Relaxed structures: PdSe2

In PdSe2, one Pd atom in 8 was replaced by Na, Hf or Re. All runs used one cell of 24 atoms, in which the atoms and the lattice relaxed.

PdSe2 (Pa-3), relaxed in HSEsol:
{"group": "Pa-3", "cell": {"a": 6.14}, "sites": [["Pd", "4a", 0, 0, 0], ["Se", "8c", 0.1111, 0.6111, 0.8889]]}

Na substituting for Pd in PdSe2 (Pa-3), 1 in 8, relaxed in r2SCAN:
{"group": "R-3", "cell": {"a": 8.937, "c": 21.673}, "sites": [["Na", "3a", 0, 0, 0], ["Pd", "3b", 0, 0, 0.5], ["Pd", "9d", 0, 0.5, 0.5], ["Pd", "9e", 0, 0.5, 0], ["Se", "6c", 0, 0, 0.1935], ["Se", "6c", 0, 0, 0.3034], ["Se", "18f", 0.0181, 0.2785, 0.0693], ["Se", "18f", 0.0234, 0.2571, 0.5656]]}

Na substituting for Pd in PdSe2 (Pa-3), 1 in 8, relaxed in PBEsol:
{"group": "R-3", "cell": {"a": 8.81, "c": 21.461}, "sites": [["Na", "3a", 0, 0, 0], ["Pd", "3b", 0, 0, 0.5], ["Pd", "9d", 0, 0.5, 0.5], ["Pd", "9e", 0, 0.5, 0], ["Se", "6c", 0, 0, 0.1919], ["Se", "6c", 0, 0, 0.3057], ["Se", "18f", 0.0147, 0.2768, 0.0691], ["Se", "18f", 0.0185, 0.2552, 0.5652]]}

Na substituting for Pd in PdSe2 (Pa-3), 1 in 8, relaxed in r2SCAN+SOC:
{"group": "R-3", "cell": {"a": 8.936, "c": 21.682}, "sites": [["Na", "3a", 0, 0, 0], ["Pd", "3b", 0, 0, 0.5], ["Pd", "9d", 0, 0.5, 0.5], ["Pd", "9e", 0, 0.5, 0], ["Se", "6c", 0, 0, 0.1934], ["Se", "6c", 0, 0, 0.3034], ["Se", "18f", 0.0178, 0.2784, 0.0693], ["Se", "18f", 0.0235, 0.257, 0.5656]]}

Na substituting for Pd in PdSe2 (Pa-3), 1 in 8, relaxed in HSE06:
{"group": "R-3", "cell": {"a": 8.917, "c": 21.548}, "sites": [["Na", "3a", 0, 0, 0], ["Pd", "3b", 0, 0, 0.5], ["Pd", "9d", 0, 0.5, 0.5], ["Pd", "9e", 0, 0.5, 0], ["Se", "6c", 0, 0, 0.193], ["Se", "6c", 0, 0, 0.302], ["Se", "18f", 0.0189, 0.281, 0.0698], ["Se", "18f", 0.0233, 0.2548, 0.566]]}

Na substituting for Pd in PdSe2 (Pa-3), 1 in 8, relaxed in HSEsol:
{"group": "R-3", "cell": {"a": 8.813, "c": 21.31}, "sites": [["Na", "3a", 0, 0, 0], ["Pd", "3b", 0, 0, 0.5], ["Pd", "9d", 0, 0.5, 0.5], ["Pd", "9e", 0, 0.5, 0], ["Se", "6c", 0, 0, 0.1926], ["Se", "6c", 0, 0, 0.3028], ["Se", "18f", 0.0181, 0.2797, 0.0696], ["Se", "18f", 0.0215, 0.2549, 0.5658]]}

Hf substituting for Pd in PdSe2 (Pa-3), 1 in 8, relaxed in r2SCAN:
{"group": "R-3", "cell": {"a": 8.912, "c": 21.537}, "sites": [["Hf", "3a", 0, 0, 0], ["Pd", "3b", 0, 0, 0.5], ["Pd", "9d", 0, 0.5, 0.5], ["Pd", "9e", 0, 0.5, 0], ["Se", "6c", 0, 0, 0.195], ["Se", "6c", 0, 0, 0.3053], ["Se", "18f", 0.0135, 0.2573, 0.5639], ["Se", "18f", 0.0229, 0.2646, 0.0654]]}

Hf substituting for Pd in PdSe2 (Pa-3), 1 in 8, relaxed in PBEsol:
{"group": "R-3", "cell": {"a": 8.813, "c": 21.059}, "sites": [["Hf", "3a", 0, 0, 0], ["Pd", "3b", 0, 0, 0.5], ["Pd", "9d", 0, 0.5, 0.5], ["Pd", "9e", 0, 0.5, 0], ["Se", "6c", 0, 0, 0.1906], ["Se", "6c", 0, 0, 0.3074], ["Se", "18f", 0.007, 0.2528, 0.5626], ["Se", "18f", 0.0159, 0.2627, 0.0648]]}

Hf substituting for Pd in PdSe2 (Pa-3), 1 in 8, relaxed in r2SCAN+SOC:
{"group": "R-3", "cell": {"a": 8.912, "c": 21.545}, "sites": [["Hf", "3a", 0, 0, 0], ["Pd", "3b", 0, 0, 0.5], ["Pd", "9d", 0, 0.5, 0.5], ["Pd", "9e", 0, 0.5, 0], ["Se", "6c", 0, 0, 0.1949], ["Se", "6c", 0, 0, 0.3053], ["Se", "18f", 0.0131, 0.2572, 0.5638], ["Se", "18f", 0.0228, 0.2645, 0.0654]]}

Hf substituting for Pd in PdSe2 (Pa-3), 1 in 8, relaxed in HSE06:
{"group": "R-3", "cell": {"a": 8.886, "c": 21.464}, "sites": [["Hf", "3a", 0, 0, 0], ["Pd", "3b", 0, 0, 0.5], ["Pd", "9d", 0, 0.5, 0.5], ["Pd", "9e", 0, 0.5, 0], ["Se", "6c", 0, 0, 0.1955], ["Se", "6c", 0, 0, 0.3046], ["Se", "18f", 0.0127, 0.258, 0.5644], ["Se", "18f", 0.0271, 0.2669, 0.0661]]}

Hf substituting for Pd in PdSe2 (Pa-3), 1 in 8, relaxed in HSEsol:
{"group": "R-3", "cell": {"a": 8.792, "c": 21.17}, "sites": [["Hf", "3a", 0, 0, 0], ["Pd", "3b", 0, 0, 0.5], ["Pd", "9d", 0, 0.5, 0.5], ["Pd", "9e", 0, 0.5, 0], ["Se", "6c", 0, 0, 0.1946], ["Se", "6c", 0, 0, 0.3054], ["Se", "18f", 0.0123, 0.2566, 0.5641], ["Se", "18f", 0.0248, 0.2667, 0.0661]]}

Re substituting for Pd in PdSe2 (Pa-3), 1 in 8, relaxed in r2SCAN:
{"group": "R-3", "cell": {"a": 8.784, "c": 21.454}, "sites": [["Pd", "3b", 0, 0, 0.5], ["Pd", "9d", 0, 0.5, 0.5], ["Pd", "9e", 0, 0.5, 0], ["Re", "3a", 0, 0, 0], ["Se", "6c", 0, 0, 0.1947], ["Se", "6c", 0, 0, 0.3054], ["Se", "18f", 0.0076, 0.2557, 0.5641], ["Se", "18f", 0.0223, 0.2489, 0.0627]]}

Re substituting for Pd in PdSe2 (Pa-3), 1 in 8, relaxed in PBEsol:
{"group": "R-3", "cell": {"a": 8.674, "c": 21.187}, "sites": [["Pd", "3b", 0, 0, 0.5], ["Pd", "9d", 0, 0.5, 0.5], ["Pd", "9e", 0, 0.5, 0], ["Re", "3a", 0, 0, 0], ["Se", "6c", 0, 0, 0.1922], ["Se", "6c", 0, 0, 0.3069], ["Se", "18f", 0.0023, 0.2523, 0.5631], ["Se", "18f", 0.0171, 0.2484, 0.0625]]}

Re substituting for Pd in PdSe2 (Pa-3), 1 in 8, relaxed in r2SCAN+SOC:
{"group": "R-3", "cell": {"a": 8.787, "c": 21.454}, "sites": [["Pd", "3b", 0, 0, 0.5], ["Pd", "9d", 0, 0.5, 0.5], ["Pd", "9e", 0, 0.5, 0], ["Re", "3a", 0, 0, 0], ["Se", "6c", 0, 0, 0.1947], ["Se", "6c", 0, 0, 0.3055], ["Se", "18f", 0.0075, 0.2557, 0.564], ["Se", "18f", 0.0223, 0.249, 0.0627]]}

Re substituting for Pd in PdSe2 (Pa-3), 1 in 8, relaxed in HSE06:
{"group": "R-3", "cell": {"a": 8.759, "c": 21.269}, "sites": [["Pd", "3b", 0, 0, 0.5], ["Pd", "9d", 0, 0.5, 0.5], ["Pd", "9e", 0, 0.5, 0], ["Re", "3a", 0, 0, 0], ["Se", "6c", 0, 0, 0.1948], ["Se", "6c", 0, 0, 0.3051], ["Se", "18f", 0.008, 0.2571, 0.5646], ["Se", "18f", 0.0255, 0.2498, 0.063]]}

Re substituting for Pd in PdSe2 (Pa-3), 1 in 8, relaxed in HSEsol:
{"group": "R-3", "cell": {"a": 8.662, "c": 21.055}, "sites": [["Pd", "3b", 0, 0, 0.5], ["Pd", "9d", 0, 0.5, 0.5], ["Pd", "9e", 0, 0.5, 0], ["Re", "3a", 0, 0, 0], ["Se", "6c", 0, 0, 0.194], ["Se", "6c", 0, 0, 0.3055], ["Se", "18f", 0.0069, 0.2556, 0.5642], ["Se", "18f", 0.0238, 0.2504, 0.0631]]}
